Relaxed structures from a DFT study of CH3CH2C(O)CHCHCCHCH adsorbed on Mo(110)

They can include metastable forms and reference structures, such as a clean host or a free molecule. Learned potentials proposed many of the starting structures, and made any amorphous part.

A slab (C8H9Mo64O), relaxed in rev-vdW-DF2 with the first 32 atoms held:
82
Lattice="10.9074 0 0 -3.6358 10.2836 0 0 0 25" pbc="T T F"
Mo 0 0 6
Mo 2.727 0 6
Mo 5.454 0 6
Mo 8.181 0 6
Mo -0.909 2.571 6
Mo 1.818 2.571 6
Mo 4.545 2.571 6
Mo 7.272 2.571 6
Mo -1.818 5.142 6
Mo 0.909 5.142 6
Mo 3.636 5.142 6
Mo 6.363 5.142 6
Mo -2.727 7.713 6
Mo 0 7.713 6
Mo 2.727 7.713 6
Mo 5.454 7.713 6
Mo 0.909 1.285 8.226
Mo 3.636 1.285 8.226
Mo 6.363 1.285 8.226
Mo 9.089 1.285 8.226
Mo 0 3.856 8.226
Mo 2.727 3.856 8.226
Mo 5.454 3.856 8.226
Mo 8.181 3.856 8.226
Mo -0.909 6.427 8.226
Mo 1.818 6.427 8.226
Mo 4.545 6.427 8.226
Mo 7.272 6.427 8.226
Mo -1.818 8.998 8.226
Mo 0.909 8.998 8.226
Mo 3.636 8.998 8.226
Mo 6.363 8.998 8.226
Mo 8.19 0.032 10.425
Mo 7.287 2.606 10.428
Mo 0.894 5.132 10.444
Mo 6.364 5.164 10.445
Mo -0.901 2.571 10.453
Mo 1.819 2.56 10.47
Mo 4.568 2.559 10.482
Mo -1.813 5.148 10.463
Mo 3.651 5.139 10.494
Mo 0.004 7.697 10.466
Mo 2.732 7.707 10.49
Mo 5.451 7.726 10.465
Mo 8.182 7.703 10.457
Mo -3.629 10.272 10.457
Mo -0.91 10.265 10.46
Mo 1.825 10.283 10.492
Mo 0.865 1.259 12.614
Mo 9.12 1.268 12.578
Mo -0.021 3.827 12.604
Mo 2.657 3.76 12.604
Mo 8.197 3.841 12.576
Mo -0.888 6.405 12.604
Mo 1.769 6.384 12.631
Mo 7.229 6.395 12.583
Mo -1.83 8.968 12.605
Mo 6.412 8.989 12.6
Mo 3.543 1.185 12.693
Mo 6.435 1.301 12.655
Mo 5.431 3.814 12.674
Mo 4.519 6.38 12.712
Mo 0.858 8.991 12.675
Mo 3.694 8.996 12.67
C 4.022 3.025 14.132
C 5.098 0.731 14.216
O 3.163 6.449 14.339
C 2.406 8.723 14.449
C 5.137 2.154 14.553
H 1.367 8.295 14.647
C 2.562 10.168 14.634
C 3.501 7.77 14.672
H 3.52 3.561 14.963
H 6.31 7.274 15.224
H 6.89 0.27 15.397
H 5.7 2.446 15.457
H 5.321 5.935 15.862
C 4.342 7.887 15.93
C 5.576 6.996 16.002
H 4.634 8.942 16.054
H 3.67 7.641 16.776
H 6.073 7.104 16.977

A slab (C8H9Mo64O), relaxed in rev-vdW-DF2 with the first 32 atoms held:
82
Lattice="10.9074 0 0 -3.6358 10.2836 0 0 0 25" pbc="T T F"
Mo 0 0 6
Mo 2.727 0 6
Mo 5.454 0 6
Mo 8.181 0 6
Mo -0.909 2.571 6
Mo 1.818 2.571 6
Mo 4.545 2.571 6
Mo 7.272 2.571 6
Mo -1.818 5.142 6
Mo 0.909 5.142 6
Mo 3.636 5.142 6
Mo 6.363 5.142 6
Mo -2.727 7.713 6
Mo 0 7.713 6
Mo 2.727 7.713 6
Mo 5.454 7.713 6
Mo 0.909 1.285 8.226
Mo 3.636 1.285 8.226
Mo 6.363 1.285 8.226
Mo 9.089 1.285 8.226
Mo 0 3.856 8.226
Mo 2.727 3.856 8.226
Mo 5.454 3.856 8.226
Mo 8.181 3.856 8.226
Mo -0.909 6.427 8.226
Mo 1.818 6.427 8.226
Mo 4.545 6.427 8.226
Mo 7.272 6.427 8.226
Mo -1.818 8.998 8.226
Mo 0.909 8.998 8.226
Mo 3.636 8.998 8.226
Mo 6.363 8.998 8.226
Mo 1.828 2.604 10.423
Mo 0.924 5.177 10.429
Mo 0.002 7.734 10.445
Mo 5.439 7.702 10.444
Mo 2.726 0.013 10.465
Mo -0.905 2.57 10.49
Mo 4.552 2.559 10.458
Mo 7.272 2.552 10.46
Mo -1.794 5.129 10.482
Mo 3.645 5.142 10.454
Mo 6.364 5.13 10.47
Mo -2.711 7.71 10.497
Mo 2.732 7.718 10.463
Mo -3.632 10.277 10.487
Mo 1.819 10.274 10.456
Mo 4.547 10.267 10.466
Mo 3.685 1.267 12.606
Mo 6.348 1.253 12.606
Mo 2.759 3.836 12.575
Mo 5.41 3.828 12.615
Mo 7.203 6.329 12.605
Mo 1.834 6.413 12.577
Mo 4.524 6.397 12.604
Mo 0.863 8.968 12.588
Mo 3.653 8.974 12.603
Mo 6.316 8.953 12.631
Mo 0.96 1.281 12.656
Mo 9.037 1.277 12.677
Mo 8.091 3.754 12.693
Mo 0.072 3.873 12.655
Mo -0.928 6.382 12.678
Mo -1.832 8.954 12.712
C 8.566 5.59 14.133
C 9.648 3.298 14.218
O 7.712 9.015 14.331
C -0.313 1.007 14.45
C 0.791 0.059 14.634
C -0.157 2.452 14.635
C -1.224 4.72 14.554
H 9.558 0.577 14.65
H 8.07 6.128 14.965
H 0.54 2.834 15.396
H -0.663 5.014 15.458
H -1.032 9.806 15.629
C 1.732 0.172 15.815
H 2.121 1.202 15.864
H -2.976 9.037 17.073
C -2.593 10.066 17.128
H 0.196 0.452 17.343
H -1.889 10.126 17.97

A slab (C8H9Mo64O), relaxed in rev-vdW-DF2 with the first 32 atoms held:
82
Lattice="10.9074 0 0 -3.6358 10.2836 0 0 0 25" pbc="T T F"
Mo 0 0 6
Mo 2.727 0 6
Mo 5.454 0 6
Mo 8.181 0 6
Mo -0.909 2.571 6
Mo 1.818 2.571 6
Mo 4.545 2.571 6
Mo 7.272 2.571 6
Mo -1.818 5.142 6
Mo 0.909 5.142 6
Mo 3.636 5.142 6
Mo 6.363 5.142 6
Mo -2.727 7.713 6
Mo 0 7.713 6
Mo 2.727 7.713 6
Mo 5.454 7.713 6
Mo 0.909 1.285 8.226
Mo 3.636 1.285 8.226
Mo 6.363 1.285 8.226
Mo 9.089 1.285 8.226
Mo 0 3.856 8.226
Mo 2.727 3.856 8.226
Mo 5.454 3.856 8.226
Mo 8.181 3.856 8.226
Mo -0.909 6.427 8.226
Mo 1.818 6.427 8.226
Mo 4.545 6.427 8.226
Mo 7.272 6.427 8.226
Mo -1.818 8.998 8.226
Mo 0.909 8.998 8.226
Mo 3.636 8.998 8.226
Mo 6.363 8.998 8.226
Mo 6.396 5.149 10.435
Mo 0.923 5.155 10.433
Mo -0.929 10.259 10.436
Mo 1.79 10.263 10.444
Mo 4.523 10.263 10.45
Mo -0.903 2.576 10.474
Mo 1.815 2.558 10.503
Mo 4.559 2.551 10.467
Mo 7.265 2.574 10.47
Mo -1.789 5.141 10.456
Mo 3.644 5.134 10.47
Mo -0.01 7.704 10.467
Mo 2.725 7.712 10.463
Mo 5.454 7.703 10.465
Mo 8.18 7.704 10.464
Mo -3.633 10.277 10.463
Mo 9.115 1.205 12.574
Mo 2.702 3.942 12.589
Mo 5.408 3.885 12.647
Mo -0.906 6.415 12.6
Mo 1.808 6.441 12.595
Mo 4.555 6.446 12.6
Mo 7.276 6.424 12.599
Mo -1.819 9.042 12.606
Mo 0.92 9.028 12.604
Mo 3.639 8.985 12.611
Mo 6.385 8.972 12.614
Mo 6.41 1.237 12.679
Mo 0.968 1.254 12.714
Mo 3.679 1.305 12.685
Mo 8.135 3.83 12.684
Mo -0.031 3.893 12.688
C 4.051 2.827 14.164
C 6.56 2.673 14.308
O 0.553 2.558 14.357
C 9.059 2.623 14.47
H 9.072 1.467 14.567
H 3.188 3.315 14.698
C -0.555 3.233 14.806
C 5.302 3.19 14.792
C 7.797 3.237 14.829
H 1.248 5.345 15.438
H 5.297 3.886 15.646
H 7.752 4.019 15.596
C -0.384 4.047 16.069
H -1.159 4.829 16.077
H 1.773 3.904 16.347
C 0.99 4.672 16.274
H -0.613 3.376 16.922
H 1.004 5.263 17.201

A slab (C8H9Mo64O), relaxed in rev-vdW-DF2 with the first 32 atoms held:
82
Lattice="10.9074 0 0 -3.6358 10.2836 0 0 0 25" pbc="T T F"
Mo 0 0 6
Mo 2.727 0 6
Mo 5.454 0 6
Mo 8.181 0 6
Mo -0.909 2.571 6
Mo 1.818 2.571 6
Mo 4.545 2.571 6
Mo 7.272 2.571 6
Mo -1.818 5.142 6
Mo 0.909 5.142 6
Mo 3.636 5.142 6
Mo 6.363 5.142 6
Mo -2.727 7.713 6
Mo 0 7.713 6
Mo 2.727 7.713 6
Mo 5.454 7.713 6
Mo 0.909 1.285 8.226
Mo 3.636 1.285 8.226
Mo 6.363 1.285 8.226
Mo 9.089 1.285 8.226
Mo 0 3.856 8.226
Mo 2.727 3.856 8.226
Mo 5.454 3.856 8.226
Mo 8.181 3.856 8.226
Mo -0.909 6.427 8.226
Mo 1.818 6.427 8.226
Mo 4.545 6.427 8.226
Mo 7.272 6.427 8.226
Mo -1.818 8.998 8.226
Mo 0.909 8.998 8.226
Mo 3.636 8.998 8.226
Mo 6.363 8.998 8.226
Mo -1.799 5.15 10.446
Mo 3.661 5.163 10.424
Mo 6.391 5.167 10.428
Mo 7.268 10.266 10.444
Mo 1.811 2.571 10.488
Mo 4.542 2.574 10.49
Mo 7.252 2.589 10.482
Mo 9.991 2.585 10.497
Mo 0.922 5.147 10.468
Mo -2.723 7.719 10.463
Mo -0.009 7.711 10.457
Mo 2.713 7.716 10.458
Mo 5.452 7.721 10.453
Mo -0.926 10.281 10.464
Mo 1.798 10.278 10.46
Mo 4.533 10.279 10.471
Mo 0.891 1.227 12.633
Mo 9.022 1.188 12.603
Mo 2.706 3.901 12.648
Mo -0.931 6.373 12.587
Mo 7.253 6.439 12.578
Mo 1.775 6.464 12.625
Mo 4.523 6.454 12.566
Mo 3.625 8.949 12.611
Mo -1.843 9.008 12.604
Mo 0.881 8.981 12.602
Mo 6.344 8.971 12.603
Mo 3.649 1.24 12.684
Mo 6.3 1.165 12.692
Mo -0.04 3.826 12.714
Mo 8.144 3.825 12.68
Mo 5.443 3.93 12.655
C 7.866 2.224 14.13
C 5.338 2.477 14.214
O 0.479 2.562 14.327
C 2.865 2.639 14.456
C 6.67 2.982 14.549
C 4.185 3.25 14.634
C 1.597 3.362 14.643
H 2.793 1.523 14.667
H 8.537 1.933 14.963
H 1.436 6.267 15.018
H 4.335 4.025 15.4
H 6.757 3.608 15.454
H 3.008 5.682 15.648
C 1.334 4.257 15.848
C 1.923 5.664 15.818
H 0.238 4.333 15.942
H 1.691 3.727 16.751
H 1.714 6.195 16.759

A slab (C8H9Mo64O), relaxed in rev-vdW-DF2 with the first 32 atoms held:
82
Lattice="10.9074 0 0 -3.6358 10.2836 0 0 0 25" pbc="T T F"
Mo 0 0 6
Mo 2.727 0 6
Mo 5.454 0 6
Mo 8.181 0 6
Mo -0.909 2.571 6
Mo 1.818 2.571 6
Mo 4.545 2.571 6
Mo 7.272 2.571 6
Mo -1.818 5.142 6
Mo 0.909 5.142 6
Mo 3.636 5.142 6
Mo 6.363 5.142 6
Mo -2.727 7.713 6
Mo 0 7.713 6
Mo 2.727 7.713 6
Mo 5.454 7.713 6
Mo 0.909 1.285 8.226
Mo 3.636 1.285 8.226
Mo 6.363 1.285 8.226
Mo 9.089 1.285 8.226
Mo 0 3.856 8.226
Mo 2.727 3.856 8.226
Mo 5.454 3.856 8.226
Mo 8.181 3.856 8.226
Mo -0.909 6.427 8.226
Mo 1.818 6.427 8.226
Mo 4.545 6.427 8.226
Mo 7.272 6.427 8.226
Mo -1.818 8.998 8.226
Mo 0.909 8.998 8.226
Mo 3.636 8.998 8.226
Mo 6.363 8.998 8.226
Mo -1.804 5.148 10.444
Mo 6.383 5.18 10.412
Mo 2.728 7.716 10.447
Mo 5.465 7.742 10.427
Mo -0.918 10.254 10.442
Mo 5.431 0.005 10.489
Mo 8.153 0.017 10.478
Mo 10.895 0 10.457
Mo 1.82 2.547 10.454
Mo 4.55 2.558 10.509
Mo 7.258 2.594 10.466
Mo 9.991 2.574 10.466
Mo 0.934 5.125 10.482
Mo 3.647 5.136 10.499
Mo -2.723 7.715 10.458
Mo 0.022 7.681 10.456
Mo 0.875 1.24 12.603
Mo 9.024 1.28 12.617
Mo -0.05 3.813 12.567
Mo 8.169 3.865 12.614
Mo -0.9 6.398 12.59
Mo 7.321 6.449 12.553
Mo 4.508 6.461 12.601
Mo -1.853 8.984 12.582
Mo 0.934 8.974 12.625
Mo 3.662 8.992 12.58
Mo 6.344 8.993 12.592
Mo 3.461 1.242 12.685
Mo 2.748 3.72 12.678
Mo 5.597 3.982 12.706
Mo 1.814 6.359 12.742
Mo 6.365 1.254 12.753
C 4.845 0.174 14.131
C 4.481 2.716 14.187
O 2.294 5.044 14.334
C 4.721 5.271 14.597
C 3.359 5.883 14.636
C 5.017 1.455 14.721
H 1.333 9.619 14.848
C 5.022 3.862 14.85
H 5.427 5.908 15.149
H 1.156 7.507 15.231
H 5.791 3.677 15.613
H 5.384 1.507 15.758
H 3.711 7.686 15.752
C 3.115 6.765 15.863
C 1.648 7.086 16.128
H 1.084 6.183 16.396
H 3.524 6.232 16.743
H 1.552 7.817 16.944
